Relaxed surfaces of WSi2 (I4/mmm)

Miller indices refer to the conventional cell with roughly a = 3.2 Å, c = 7.8 Å. A slab's termination, or an adsorbate's site, needn't be the most stable one. Unless it was free, the lattice is the bulk crystal's, which may come from another functional.

A (001) slab (6 Si and 3 W atoms), relaxed in RPBE:
9
Lattice="3.243 0 0 0 3.243 0 0 0 25.2497" pbc="T T F"
Si 0 0 7.427
W 1.622 1.622 8.704
Si 0 0 9.987
Si 1.622 1.622 11.301
W 0 0 12.625
Si 1.622 1.622 13.948
Si 0 0 15.263
W 1.622 1.622 16.545
Si 0 0 17.823

A (001) slab with C added as an adsorbate (1 C, 24 Si and 12 W atoms), relaxed in RPBE with the first 20 atoms held:
37
Lattice="6.4861 0 0 0 6.4861 0 0 0 25.2497" pbc="T T F"
Si 0 0 6.177
Si 3.243 0 6.177
Si 0 3.243 6.177
Si 3.243 3.243 6.177
W 1.622 1.622 7.454
W 4.865 1.622 7.454
W 1.622 4.865 7.454
W 4.865 4.865 7.454
Si 0 0 8.737
Si 3.243 0 8.737
Si 0 3.243 8.737
Si 3.243 3.243 8.737
Si 1.622 1.622 10.051
Si 4.865 1.622 10.051
Si 1.622 4.865 10.051
Si 4.865 4.865 10.051
W 0 0 11.375
W 3.243 0 11.375
W 0 3.243 11.375
W 3.243 3.243 11.375
Si 1.616 1.622 12.689
Si 4.87 1.622 12.689
Si 1.619 4.865 12.698
Si 4.866 4.865 12.698
Si 3.243 0.007 14.025
Si 3.243 3.236 14.025
Si 0 3.268 14.019
Si 0 6.461 14.019
W 1.598 1.622 15.277
W 4.888 1.622 15.277
W 1.607 4.865 15.353
W 4.879 4.865 15.353
Si 3.243 3.278 16.587
Si 3.243 6.451 16.587
Si 0 3.429 16.742
Si 0 6.3 16.742
C 0 1.622 16.828

A (001) slab with O added as an adsorbate (1 O, 24 Si and 12 W atoms), relaxed in RPBE with the first 20 atoms held:
37
Lattice="6.4861 0 0 0 6.4861 0 0 0 25.2497" pbc="T T F"
Si 0 0 6.177
Si 3.243 0 6.177
Si 0 3.243 6.177
Si 3.243 3.243 6.177
W 1.622 1.622 7.454
W 4.865 1.622 7.454
W 1.622 4.865 7.454
W 4.865 4.865 7.454
Si 0 0 8.737
Si 3.243 0 8.737
Si 0 3.243 8.737
Si 3.243 3.243 8.737
Si 1.622 1.622 10.051
Si 4.865 1.622 10.051
Si 1.622 4.865 10.051
Si 4.865 4.865 10.051
W 0 0 11.375
W 3.243 0 11.375
W 0 3.243 11.375
W 3.243 3.243 11.375
Si 1.622 1.619 12.669
Si 4.865 1.626 12.697
Si 1.622 4.871 12.69
Si 4.865 4.861 12.701
Si 3.244 3.254 14.019
Si 6.485 3.254 14.019
Si 3.272 6.468 14.022
Si 6.457 6.468 14.022
W 1.622 1.591 15.207
W 4.865 4.872 15.245
W 1.622 4.857 15.357
W 4.865 1.711 15.473
Si 3.269 6.474 16.598
Si 6.46 6.474 16.598
Si 0.225 3.155 16.654
Si 3.018 3.155 16.654
O 1.622 2.314 17.476

A (001) slab with O added as an adsorbate (1 O, 24 Si and 12 W atoms), relaxed in RPBE with the first 20 atoms held:
37
Lattice="6.4861 0 0 0 6.4861 0 0 0 25.2497" pbc="T T F"
Si 0 0 6.177
Si 3.243 0 6.177
Si 0 3.243 6.177
Si 3.243 3.243 6.177
W 1.622 1.622 7.454
W 4.865 1.622 7.454
W 1.622 4.865 7.454
W 4.865 4.865 7.454
Si 0 0 8.737
Si 3.243 0 8.737
Si 0 3.243 8.737
Si 3.243 3.243 8.737
Si 1.622 1.622 10.051
Si 4.865 1.622 10.051
Si 1.622 4.865 10.051
Si 4.865 4.865 10.051
W 0 0 11.375
W 3.243 0 11.375
W 0 3.243 11.375
W 3.243 3.243 11.375
Si 1.622 1.63 12.676
Si 4.865 1.609 12.703
Si 1.622 4.856 12.676
Si 4.865 4.877 12.703
Si 0.002 0 14.008
Si 3.241 0 14.008
Si 3.307 3.243 14.035
Si 6.422 3.243 14.035
W 1.622 1.656 15.204
W 1.622 4.83 15.204
W 4.865 1.546 15.41
W 4.865 4.94 15.41
Si 3.27 3.243 16.601
Si 6.459 3.243 16.601
Si 0.294 0 16.655
Si 2.949 0 16.655
O 1.622 0 17.837

A (001) slab with O added as an adsorbate (1 O, 24 Si and 12 W atoms), relaxed in RPBE with the first 20 atoms held:
37
Lattice="6.4861 0 0 0 6.4861 0 0 0 25.2497" pbc="T T F"
Si 0 0 6.177
Si 3.243 0 6.177
Si 0 3.243 6.177
Si 3.243 3.243 6.177
W 1.622 1.622 7.454
W 4.865 1.622 7.454
W 1.622 4.865 7.454
W 4.865 4.865 7.454
Si 0 0 8.737
Si 3.243 0 8.737
Si 0 3.243 8.737
Si 3.243 3.243 8.737
Si 1.622 1.622 10.051
Si 4.865 1.622 10.051
Si 1.622 4.865 10.051
Si 4.865 4.865 10.051
W 0 0 11.375
W 3.243 0 11.375
W 0 3.243 11.375
W 3.243 3.243 11.375
Si 1.624 1.623 12.696
Si 4.864 1.622 12.696
Si 1.624 4.862 12.696
Si 4.863 4.862 12.696
Si 0.001 3.242 13.999
Si 0.002 6.484 14.013
Si 3.244 6.485 13.999
Si 3.245 3.241 14.053
W 1.615 1.611 15.296
W 4.876 1.61 15.295
W 1.616 4.87 15.297
W 4.875 4.871 15.296
Si 0.003 3.241 16.506
Si 3.245 6.483 16.506
Si 3.246 3.24 16.667
Si 0.003 6.483 16.704
O 6.474 0.012 18.268
